Relaxed surfaces of NiB (I41/amd)

Miller indices refer to the conventional cell with roughly a = 2.9 Å, c = 14.6 Å. A slab's termination, or an adsorbate's site, needn't be the most stable one. Unless it was free, the lattice is the bulk crystal's, which may come from another functional.

A (112) slab (24 B and 24 Ni atoms), relaxed in r2SCAN:
48
Lattice="4.1546 0 0 0 7.6199 0 0 0 24.698" pbc="T T F"
B 3.577 0.673 7.061
B 2.655 4.483 7.061
Ni 1.579 1.142 7.233
Ni 0.498 4.952 7.233
B 1.576 3.186 7.5
B 0.502 6.996 7.5
Ni 3.602 2.633 7.569
Ni 2.63 6.442 7.569
B 1.532 0.034 8.922
B 0.545 3.844 8.922
Ni 3.642 0.613 9.177
Ni 2.59 4.423 9.177
Ni 1.561 2.085 9.577
Ni 0.517 5.895 9.577
B 3.642 2.626 9.711
B 2.59 6.436 9.711
B 2.6 3.303 10.989
B 3.632 7.113 10.989
Ni 1.556 0.051 11.131
Ni 0.522 3.861 11.131
Ni 3.632 1.508 11.563
Ni 2.6 5.318 11.563
B 1.556 2.054 11.712
B 0.522 5.864 11.712
B 0.522 2.734 12.986
B 1.556 6.544 12.986
Ni 2.6 3.281 13.135
Ni 3.632 7.091 13.135
Ni 1.556 0.927 13.567
Ni 0.522 4.737 13.567
B 3.632 1.485 13.709
B 2.6 5.295 13.709
B 2.59 2.163 14.987
B 3.642 5.973 14.987
Ni 0.517 2.703 15.121
Ni 1.561 6.513 15.121
Ni 3.642 0.366 15.521
Ni 2.59 4.176 15.521
B 1.532 0.944 15.776
B 0.545 4.754 15.776
Ni 2.63 2.156 17.129
Ni 3.602 5.966 17.129
B 0.502 1.603 17.198
B 1.576 5.413 17.198
Ni 0.498 3.646 17.465
Ni 1.579 7.456 17.465
B 3.577 0.305 17.637
B 2.655 4.115 17.637

A (110) slab (20 B and 20 Ni atoms), relaxed in r2SCAN:
40
Lattice="4.1546 0 0 -2.0773 7.3313 0 0 0 23.328" pbc="T T F"
B 3.578 0.583 7.053
Ni 1.584 1.094 7.11
Ni -0.545 2.571 7.11
B 1.616 3.083 7.053
B 0.538 4.208 7.816
B -1.577 6.789 7.816
Ni 2.571 4.712 8.02
Ni 0.545 6.285 8.02
B 1.534 0.473 9.023
B -0.495 3.193 9.023
Ni 3.64 1.079 9.164
Ni 1.553 2.587 9.164
B 2.607 4.169 10.094
Ni 0.524 4.731 10.065
Ni -1.563 6.266 10.065
B 0.509 6.828 10.094
B 3.631 0.502 11.157
Ni 1.558 1.063 11.184
Ni -0.519 2.602 11.184
B 1.562 3.164 11.157
Ni 2.597 4.729 12.144
Ni 0.519 6.268 12.144
B 0.515 4.168 12.171
B -1.554 6.829 12.171
B 1.568 0.504 13.234
B -0.53 3.162 13.234
Ni 3.64 1.065 13.263
Ni 1.553 2.601 13.263
Ni 0.524 4.745 14.164
Ni -1.563 6.252 14.164
B 2.572 4.139 14.305
B 0.544 6.858 14.305
Ni 1.532 1.046 15.308
Ni -0.493 2.619 15.308
B 3.654 0.542 15.512
B 1.539 3.123 15.512
Ni 2.622 4.76 16.218
Ni 0.494 6.237 16.218
B 0.462 4.248 16.275
B -1.5 6.748 16.275

A (001) slab (8 B and 8 Ni atoms), relaxed in r2SCAN:
16
Lattice="2.9378 0 0 0 2.9378 0 0 0 27.1381" pbc="T T F"
Ni 0 0.734 7.145
B 1.469 2.203 7.517
B 0 2.203 8.549
Ni 1.469 0.734 9.167
Ni 0 2.203 10.657
B 1.469 0.734 11.238
B 1.469 2.203 12.239
Ni 0 0.734 12.814
Ni 1.469 2.203 14.324
B 0 0.734 14.899
B 1.469 0.734 15.9
Ni 0 2.203 16.481
Ni 1.469 0.734 17.972
B 0 2.203 18.589
B 0 0.734 19.621
Ni 1.469 2.203 19.993

A (114) slab (24 B and 24 Ni atoms), relaxed in r2SCAN:
48
Lattice="4.1546 0 0 2.0773 8.4267 0 0 0 24.3273" pbc="T T F"
B 3.523 0.74 7.095
Ni 4.647 7.384 7.288
Ni 1.531 1.19 7.36
B 2.543 7.881 7.351
B 2.651 4.395 7.92
Ni 3.587 2.525 8.032
B 1.552 3.063 8.096
Ni 4.656 4.828 8.207
Ni 2.588 6.244 8.674
B 3.615 8.151 8.802
Ni 3.679 0.189 9.205
B 4.658 6.658 9.156
B 4.702 3.374 9.643
Ni 1.579 1.521 9.879
Ni 2.608 3.888 9.984
B 3.667 2.012 10.135
B 5.724 7.042 10.558
Ni 4.689 5.178 10.742
Ni 3.649 7.57 10.858
B 2.61 5.692 10.971
B 2.623 2.345 11.521
Ni 3.65 0.463 11.672
Ni 4.708 2.842 11.801
B 1.576 0.95 11.937
B 3.653 6.057 12.39
Ni 2.631 4.165 12.526
Ni 5.727 6.544 12.656
B 4.7 4.662 12.806
B 0.532 1.315 13.356
Ni 3.649 7.863 13.469
Ni 2.612 1.829 13.585
B 5.724 8.392 13.77
B 1.589 4.995 14.193
Ni 4.686 3.119 14.343
Ni 3.657 5.486 14.448
B 2.624 3.633 14.684
Ni 5.756 6.818 15.122
B 2.581 0.349 15.171
B 3.615 7.282 15.526
Ni 0.511 0.763 15.653
Ni 2.579 2.179 16.12
B 3.629 3.944 16.232
Ni 1.51 4.482 16.295
B 4.729 2.612 16.407
Ni 3.608 5.817 16.967
B 2.543 7.552 16.976
Ni 4.647 8.05 17.04
B 5.601 6.267 17.232
